Relaxed structures from a DFT study of a Ga dangling bond (backed by two As and one O) near the interface of Al2O3 on Ga-terminated GaAs(001)

They can include metastable forms and reference structures, such as a clean host or a free molecule. Learned potentials proposed many of the starting structures, and made any amorphous part.

A reaction's end (Al56As48Ga56H2O95), relaxed in HSE06:
257
Lattice="11.3358 0 0 0 11.3358 0 -0.0466 0.1965 31.2178" pbc="T T T"
O 1.742 4.084 0.243
Ga 8.671 8.698 0.158
Ga 2.571 8.822 0.226
Ga 8.166 2.745 0.257
Ga 5.805 5.497 0.328
Ga 0.136 11.253 0.318
Ga 5.266 0.468 0.483
Ga 2.867 2.901 0.978
As 9.823 4.285 1.381
As 1.266 7.144 1.468
As 7.079 7.258 1.486
As 4.111 10.044 1.7
As 9.905 10.046 1.743
As 1.348 1.325 1.919
As 6.971 1.45 1.87
As 4.381 4.431 1.958
Ga 8.473 5.728 2.916
Ga 11.229 2.957 2.988
Ga 2.702 5.832 3.031
Ga 5.621 8.593 2.997
Ga 11.306 8.519 3.053
Ga 8.458 0.032 3.193
Ga 5.712 2.951 3.333
Ga 2.798 11.333 3.298
As 1.345 4.332 4.445
As 9.866 7.104 4.446
As 9.862 1.545 4.5
As 4.181 7.206 4.453
As 7.014 9.938 4.527
As 4.221 1.488 4.615
As 7.154 4.415 4.566
As 1.339 9.902 4.582
Ga 11.275 0.079 5.906
Ga 2.753 2.927 5.936
Ga 11.288 5.727 5.904
Ga 5.609 5.782 5.889
Ga 8.46 8.514 5.908
Ga 5.645 0.053 5.983
Ga 8.494 2.929 5.972
Ga 2.807 8.55 5.97
As 1.359 1.473 7.348
As 4.214 4.341 7.317
As 9.874 9.972 7.312
As 7.069 1.495 7.361
As 9.908 4.321 7.375
As 1.379 7.126 7.35
As 7.029 7.142 7.357
As 4.216 9.97 7.375
Ga 5.621 2.911 8.751
Ga 11.29 2.881 8.785
Ga 2.81 5.731 8.766
Ga 8.454 5.714 8.768
Ga 5.636 8.565 8.793
Ga 11.308 8.576 8.751
Ga 2.787 11.383 8.767
Ga 8.486 11.389 8.752
As 9.885 7.15 10.149
As 9.885 1.445 10.208
As 4.227 1.454 10.151
As 1.399 4.294 10.153
As 7.045 4.297 10.2
As 4.201 7.161 10.206
As 1.382 9.975 10.216
As 7.083 9.983 10.171
Ga 2.782 2.839 11.542
Ga -0.015 5.732 11.538
Ga 8.432 2.83 11.624
Ga 5.638 5.752 11.601
Ga 8.496 8.562 11.586
Ga 5.667 11.391 11.577
Ga 2.794 8.562 11.671
Ga 11.317 11.396 11.657
As 4.194 4.254 12.898
As 9.925 4.28 12.914
As 1.345 7.1 13.048
As 7.062 7.2 13.004
As 4.276 10.01 13.028
As 7.021 1.418 13.092
As 1.415 1.487 13.066
As 9.916 9.932 13.058
Ga 2.803 5.606 14.344
Ga 8.492 5.677 14.267
Ga 5.55 2.924 14.408
Ga 11.31 2.964 14.431
Ga 2.942 0.136 14.462
Ga 11.31 8.527 14.531
Ga 5.658 8.599 14.504
Ga 8.463 11.282 14.486
As 6.976 4.429 15.639
As 4.375 6.862 15.672
As 9.908 1.459 15.784
As 1.619 9.92 15.807
As 1.371 4.333 15.946
As 9.802 7.02 15.851
As 4.133 1.654 15.998
As 7.097 9.94 16.073
H 3.276 7.689 16.3
Ga 8.247 2.861 16.871
Ga 0.248 0.18 16.981
Ga 5.829 0.395 17.223
Ga 0.146 5.992 17.335
Ga 8.117 7.966 17.362
Ga 5.471 5.384 17.502
Ga 2.365 2.743 17.606
O 7.024 1.755 17.89
Ga 2.473 8.788 17.917
O 6.59 7.17 17.984
O 0.846 7.729 17.956
O 1.28 1.248 18.197
O 8.733 3.664 18.445
O 11.169 10.421 18.449
O 4.191 8.431 18.61
O 4.8 11.245 18.696
Al 10.999 8.723 18.835
O 11.247 5.096 18.928
O 9.359 8.013 18.878
O 2.766 3.912 19.007
O 2.313 10.072 19.331
Al 7.555 2.457 19.491
Al 5.788 7.62 19.538
Al 1.072 11.35 19.602
Al 10.02 3.891 19.69
Al 4.075 9.788 19.813
Al 4.358 4.093 20.029
Al 5.206 0.836 20.1
O 6.41 3.791 20.095
Al 1.364 4.778 20.134
O 4.888 6.094 20.24
O 6.913 0.774 20.326
O 9.117 2.339 20.347
O 1.857 6.637 20.297
O 0.316 3.195 20.372
O 7.305 6.922 20.441
O 6.025 9.327 20.405
Al 8.84 7.7 20.604
O 11.262 8.62 20.602
O 4.33 2.27 20.668
Al 7.229 5.208 20.83
O 10.869 11.303 20.79
O 9.04 4.945 20.861
O 1.831 0.927 21.031
Al 3.438 6.721 21.059
O 8.696 9.385 21.118
O 3.83 8.47 21.169
Al 7.299 10.525 21.202
O 4.288 11.065 21.187
O 3.062 4.686 21.273
Al 9.718 1.153 21.379
Al 0.546 7.102 21.418
Al 10.356 9.826 21.61
Al 0.88 2.25 21.697
O 0.288 5.325 21.657
Al 3.383 1.218 21.813
O 9.859 7.159 22.069
O 8.554 0.249 22.237
Al 5.004 9.278 22.275
Al 9.977 5.286 22.4
O 6.746 5.219 22.542
O 10.754 1.862 22.642
O 2.148 2.778 22.835
O 6.454 10.333 22.84
O 3.523 6.58 22.926
Al 2.964 4.51 23.034
O 1.03 7.712 23.023
O 6.023 7.887 23.046
O 6.662 2.122 23.274
O 9.009 3.873 23.32
Al 5.374 6.198 23.331
O 10.724 9.71 23.337
O 3.966 0.881 23.457
Al 7.218 3.807 23.518
O 4.611 4.402 23.624
O 3.705 9.427 23.61
Al 7.647 0.363 23.763
Al 10.631 7.639 23.833
Al 2.623 7.945 23.805
Al 9.827 2.48 24.018
O 10.622 5.844 24.031
Al 7.127 8.871 24.097
O 1.475 0.705 24.285
Al 5.32 1.632 24.281
Al 0.363 10.685 24.478
Al 3.06 10.921 24.455
Al 1.528 2.595 24.621
O 2.012 4.467 24.566
O 8.227 10.204 24.577
O 8.76 7.828 24.689
O 8.749 1.408 24.845
O 11.148 3.105 24.968
O 1.746 9.704 25.011
O 5.296 6.299 25.084
O 6.408 0.51 25.212
O 6.804 4.221 25.164
Al 4.996 4.473 25.41
Al 10.868 4.825 25.401
O 4.663 2.665 25.517
O 2.307 7.204 25.477
Al 9.468 9.397 25.508
O 11.004 8.187 25.574
O 6.103 8.966 25.627
O 10.595 10.79 25.832
O 3.978 11.412 25.93
Al 2.236 5.481 26.022
Al 1.316 8.483 26.232
O 9.387 5.143 26.332
Al 5.85 7.344 26.347
Al 7.781 1.16 26.422
O 2.017 2.315 26.378
Al 5.637 10.536 26.368
Al 8.957 7.11 26.505
Al 3.693 1.743 26.602
O 3.746 4.887 26.645
Al 7.599 4.582 26.717
O 0.617 5.25 26.741
O 7.336 6.515 26.821
O 7.914 2.789 27.041
O 8.871 8.918 27.102
O 4.611 7.247 27.591
Al 10.528 11.093 27.561
O 6.673 11.5 27.608
O 2.078 9.031 27.749
O 9.064 0.689 27.801
Al 0.853 2.305 27.777
O 6.04 4.539 27.794
O 4.817 9.853 27.839
O 0.688 0.562 28.024
O 10.667 3.168 27.991
O 9.943 6.924 27.994
Al 10.399 5.182 28.092
O 4.344 1.686 28.214
Al 4.502 5.551 28.263
Al 9.007 2.664 28.425
Al 3.735 8.553 28.383
O 11.005 9.705 28.51
O 8.616 4.522 28.734
Al 9.656 8.553 28.765
Al 4.828 11.326 28.764
Al 1.42 10.361 28.915
O 1.857 2.839 29.118
O 3.028 5.383 29.112
Al 7.691 11.46 29.211
Al 6.942 4.863 29.283
O 3.018 11.299 29.28
Al 3.132 1.721 29.53
O 0.096 5.345 29.579
O 5.678 6.03 29.736
O 8.422 9.848 29.714
Al 1.712 4.578 29.79
O 8.29 1.853 29.873
O 3.505 8.488 30.056
O 6.008 11.455 30.075
H 10.772 0.969 30.409
O 9.787 7.727 30.465
O 1.178 10.148 30.698
O 6.913 4.228 30.916
O 3.937 1.963 31.051
Ga 10.86 6.26 31.133
